Relaxed structures: Fm-3m CaSe(100) on Cmc21 Al4CO4(010)

6 cells of CaSe(100) on 2 of Al4CO4(010), with [001] along [100]; the film is strained by +2.2% and −3.2% in the plane and +0.4% along its normal. The learned potential PET-MAD placed the film on the substrate, for up to three pairs of terminations. DFT then relaxed up to 6 Å on each side of the interface, with the rest of the substrate held and the rest of the film rigid, and the same atoms of each slab alone.

The interface (80 Al, 20 C, 42 Ca, 80 O and 42 Se atoms), relaxed in r2SCAN+rVV10:
264
Lattice="5.7319 0 0 0 18.1464 0 0 0 56" pbc="T T F"
O 2.862 0.694 7.309
O 2.862 9.767 7.309
C 5.728 2.744 7.823
C 5.728 11.818 7.823
Al 1.529 1.727 8.088
Al 4.195 1.728 8.088
Al 1.529 10.8 8.088
Al 4.195 10.801 8.088
Al 2.863 8.577 8.764
Al 2.863 17.65 8.764
O 2.862 2.646 8.918
O 2.862 11.72 8.918
Al 0.001 4.031 9.13
Al 0.001 13.104 9.13
O 1.36 0.247 9.19
O 4.367 0.248 9.19
O 1.36 9.32 9.19
O 4.367 9.321 9.19
O 2.864 7.087 9.74
O 2.864 16.16 9.74
O 1.375 4.737 10.031
O 4.356 4.735 10.032
O 1.375 13.81 10.031
O 4.356 13.808 10.032
Al 5.729 9.025 10.199
Al 5.729 18.098 10.199
Al 2.865 3.7 10.308
Al 2.865 12.773 10.308
Al 1.549 6.362 10.815
Al 4.18 6.361 10.815
Al 1.549 15.436 10.815
Al 4.18 15.434 10.815
O 5.731 1.394 11.25
C 5.729 7.387 11.215
O 5.731 10.467 11.25
C 5.729 16.46 11.215
O 2.864 5.92 12.023
O 2.864 14.994 12.023
C 2.865 2.945 12.102
C 2.865 12.019 12.102
Al 1.32 1.898 12.394
Al 4.411 1.9 12.395
Al 1.32 10.971 12.394
Al 4.411 10.973 12.395
Al 0 8.337 12.915
Al 0 17.41 12.915
O 1.462 0.299 13.219
O 4.27 0.299 13.219
O 1.462 9.372 13.219
O 4.27 9.372 13.219
O 0 2.708 13.282
Al 2.866 4.527 13.26
O 0 11.781 13.282
Al 2.866 13.601 13.26
O 1.462 4.835 14.339
O 4.27 4.835 14.339
O 0 7.245 14.275
Al 2.866 9.064 14.297
O 1.462 13.909 14.339
O 4.27 13.909 14.339
O 0 16.318 14.275
Al 2.866 18.137 14.297
Al 0 3.8 14.642
Al 0 12.874 14.642
Al 1.311 6.432 15.18
Al 4.421 6.432 15.18
Al 1.311 15.505 15.18
Al 4.421 15.505 15.18
O 2.866 1.405 15.427
C 2.866 7.48 15.435
O 2.866 10.479 15.427
C 2.866 16.553 15.435
C 0 2.943 16.372
O 0 5.942 16.38
C 0 12.017 16.372
O 0 15.015 16.38
Al 1.555 1.895 16.628
Al 4.177 1.895 16.628
Al 1.555 10.968 16.628
Al 4.177 10.968 16.628
Al 2.866 8.337 17.165
Al 2.866 17.41 17.165
O 1.404 0.299 17.468
O 4.327 0.299 17.468
O 2.866 2.708 17.532
Al 0 4.527 17.51
O 1.404 9.372 17.468
O 4.327 9.372 17.468
O 2.866 11.781 17.532
Al 0 13.601 17.51
O 2.866 7.245 18.526
Al 0 9.064 18.547
O 2.866 16.318 18.526
Al 0 18.137 18.547
O 1.404 4.835 18.589
O 4.327 4.835 18.589
O 1.404 13.909 18.589
O 4.327 13.909 18.589
Al 2.866 3.8 18.892
Al 2.866 12.874 18.892
Al 1.555 6.432 19.43
Al 4.177 6.432 19.43
Al 1.555 15.505 19.43
Al 4.177 15.505 19.43
O 0 1.405 19.677
C 0 7.48 19.685
O 0 10.479 19.677
C 0 16.553 19.685
C 2.866 2.943 20.622
O 2.866 5.942 20.63
C 2.866 12.017 20.622
O 2.866 15.015 20.63
Al 1.311 1.895 20.878
Al 4.421 1.895 20.878
Al 1.311 10.968 20.878
Al 4.421 10.968 20.878
Al 0 8.337 21.415
Al 0 17.41 21.415
O 1.462 0.299 21.718
O 4.27 0.299 21.718
O 1.462 9.372 21.718
O 4.27 9.372 21.718
O 0 2.708 21.782
Al 2.866 4.527 21.76
O 0 11.781 21.782
Al 2.866 13.601 21.76
O 1.462 4.835 22.839
O 4.27 4.835 22.839
O 0 7.245 22.776
Al 2.866 9.064 22.797
O 1.462 13.909 22.839
O 4.27 13.909 22.839
O 0 16.318 22.776
Al 2.866 18.137 22.797
Al 0 12.882 23.102
Al 0 3.766 23.196
Al 1.309 6.419 23.664
Al 4.423 6.419 23.665
Al 1.321 15.516 23.671
Al 4.411 15.516 23.671
C 2.866 7.463 23.858
O 2.867 10.545 23.871
C 2.866 16.564 24.008
O 2.867 1.347 24.1
C 0.002 11.967 24.784
O 5.731 15.04 24.809
O 0 5.913 24.871
C 0.002 2.898 24.974
Al 1.558 10.959 25.076
Al 4.177 10.958 25.075
Al 1.557 1.823 25.332
Al 4.179 1.823 25.331
Al 2.867 8.294 25.573
O 1.391 9.332 25.786
O 4.345 9.331 25.784
Al 0.003 13.577 25.81
Al 2.868 17.273 25.852
Al 0.002 4.547 26.088
O 1.387 0.184 26.171
O 4.349 0.183 26.17
O 2.868 11.611 26.161
O 2.868 2.608 26.321
Al 0.002 8.699 26.649
O 4.348 13.849 26.781
O 1.397 13.854 26.77
O 2.868 7.214 26.887
Al 0.002 17.607 27.063
O 1.392 4.858 27.175
O 4.344 4.859 27.174
Al 2.87 13.034 27.153
O 2.871 16.157 27.231
Al 2.868 3.913 27.558
Al 1.553 6.554 27.96
Al 4.183 6.554 27.959
Al 1.548 15.186 28.018
Al 4.191 15.185 28.024
C 0.002 7.628 28.12
C 0.004 16.209 28.302
O 2.866 13.991 28.695
O 2.869 6.159 29.069
Se 2.872 3.165 29.836
Ca 0.005 9.264 30.386
Se 0.004 12.817 30.583
Se 2.871 9.708 30.724
Ca 0.006 3.53 30.824
Ca 2.87 12.851 30.82
Se 0.007 0.701 30.938
Ca 0.007 15.916 30.877
Ca 2.873 0.521 30.953
Se 2.874 15.876 30.985
Se 0.005 6.361 31.131
Ca 2.871 6.799 31.126
Ca 0.006 12.693 33.678
Se 0.007 3.608 33.801
Se 0.006 9.674 33.756
Ca 2.872 9.754 33.75
Se 2.872 12.743 33.804
Ca 0.007 0.606 33.856
Se 2.873 0.702 33.864
Ca 0.006 6.695 33.93
Ca 2.873 15.744 33.877
Se 0.007 15.751 33.87
Ca 2.873 3.65 33.997
Se 2.872 6.616 33.962
Se 0.006 0.623 36.818
Ca 2.873 0.623 36.818
Ca 0.006 3.647 36.818
Se 2.873 3.647 36.818
Se 0.006 6.672 36.818
Ca 2.873 6.672 36.818
Ca 0.006 9.696 36.818
Se 2.873 9.696 36.818
Se 0.006 12.721 36.818
Ca 2.873 12.721 36.818
Ca 0.006 15.745 36.818
Se 2.873 15.745 36.818
Ca 0.006 0.623 39.791
Se 2.873 0.623 39.791
Se 0.006 3.647 39.791
Ca 2.873 3.647 39.791
Ca 0.006 6.672 39.791
Se 2.873 6.672 39.791
Se 0.006 9.696 39.791
Ca 2.873 9.696 39.791
Ca 0.006 12.721 39.791
Se 2.873 12.721 39.791
Se 0.006 15.745 39.791
Ca 2.873 15.745 39.791
Se 0.006 0.623 42.764
Ca 2.873 0.623 42.764
Ca 0.006 3.647 42.764
Se 2.873 3.647 42.764
Se 0.006 6.672 42.764
Ca 2.873 6.672 42.764
Ca 0.006 9.696 42.764
Se 2.873 9.696 42.764
Se 0.006 12.721 42.764
Ca 2.873 12.721 42.764
Ca 0.006 15.745 42.764
Se 2.873 15.745 42.764
Ca 0.01 0.628 45.747
Se 2.875 0.624 45.709
Se 0.009 3.648 45.709
Ca 2.876 3.652 45.747
Ca 0.01 6.677 45.747
Se 2.875 6.672 45.709
Se 0.009 9.697 45.709
Ca 2.876 9.701 45.747
Ca 0.01 12.726 45.747
Se 2.875 12.721 45.709
Se 0.009 15.746 45.709
Ca 2.876 15.75 45.747
Ca 2.875 0.626 48.608
Ca 0.009 3.65 48.608
Ca 2.875 6.675 48.608
Ca 0.009 9.699 48.608
Ca 2.875 12.724 48.608
Ca 0.009 15.748 48.608
Se 0.01 0.626 48.727
Se 2.876 3.65 48.727
Se 0.01 6.675 48.727
Se 2.876 9.699 48.727
Se 0.01 12.723 48.727
Se 2.876 15.748 48.727

The strained slab of Fm-3m CaSe(100) alone (42 Ca and 42 Se atoms), relaxed in r2SCAN+rVV10:
84
Lattice="5.7319 0 0 0 18.1464 0 0 0 32" pbc="T T F"
Se 0.012 0.662 7.07
Se 2.879 3.686 7.067
Se 0.017 6.713 7.067
Se 2.879 9.736 7.065
Se 0.011 12.76 7.068
Se 2.875 15.784 7.068
Ca 2.878 0.661 7.186
Ca 0.015 3.686 7.186
Ca 2.88 6.712 7.184
Ca 0.012 9.735 7.187
Ca 2.876 12.759 7.188
Ca 0.007 15.778 7.187
Ca 0.01 0.66 10.04
Ca 2.875 3.686 10.041
Ca 0.009 6.706 10.042
Ca 2.876 9.736 10.041
Ca 0.009 12.755 10.043
Ca 2.877 15.782 10.041
Se 2.875 0.661 10.081
Se 0.009 3.684 10.085
Se 2.874 6.712 10.083
Se 0.01 9.736 10.082
Se 2.875 12.757 10.083
Se 0.01 15.781 10.084
Se 0.009 0.659 13.027
Ca 2.874 0.659 13.027
Ca 0.009 3.684 13.027
Se 2.874 3.684 13.027
Se 0.009 6.708 13.027
Ca 2.874 6.708 13.027
Ca 0.009 9.733 13.027
Se 2.874 9.733 13.027
Se 0.009 12.757 13.027
Ca 2.874 12.757 13.027
Ca 0.009 15.781 13.027
Se 2.874 15.781 13.027
Ca 0.009 0.659 15.999
Se 2.874 0.659 15.999
Se 0.009 3.684 15.999
Ca 2.874 3.684 15.999
Ca 0.009 6.708 15.999
Se 2.874 6.708 15.999
Se 0.009 9.733 15.999
Ca 2.874 9.733 15.999
Ca 0.009 12.757 15.999
Se 2.874 12.757 15.999
Se 0.009 15.781 15.999
Ca 2.874 15.781 15.999
Se 0.009 0.659 18.972
Ca 2.874 0.659 18.972
Ca 0.009 3.684 18.972
Se 2.874 3.684 18.972
Se 0.009 6.708 18.972
Ca 2.874 6.708 18.972
Ca 0.009 9.733 18.972
Se 2.874 9.733 18.972
Se 0.009 12.757 18.972
Ca 2.874 12.757 18.972
Ca 0.009 15.781 18.972
Se 2.874 15.781 18.972
Se 2.877 0.66 21.917
Se 0.011 3.684 21.917
Se 2.877 6.709 21.917
Se 0.011 9.733 21.917
Se 2.877 12.758 21.917
Se 0.011 15.782 21.917
Ca 0.012 0.664 21.955
Ca 2.878 3.689 21.955
Ca 0.012 6.713 21.955
Ca 2.878 9.738 21.955
Ca 0.012 12.762 21.955
Ca 2.878 15.786 21.955
Ca 2.877 0.662 24.817
Ca 0.011 3.687 24.817
Ca 2.877 6.711 24.817
Ca 0.011 9.736 24.817
Ca 2.877 12.76 24.817
Ca 0.011 15.784 24.817
Se 0.012 0.662 24.935
Se 2.878 3.687 24.935
Se 0.012 6.711 24.935
Se 2.878 9.735 24.935
Se 0.012 12.76 24.935
Se 2.878 15.784 24.935
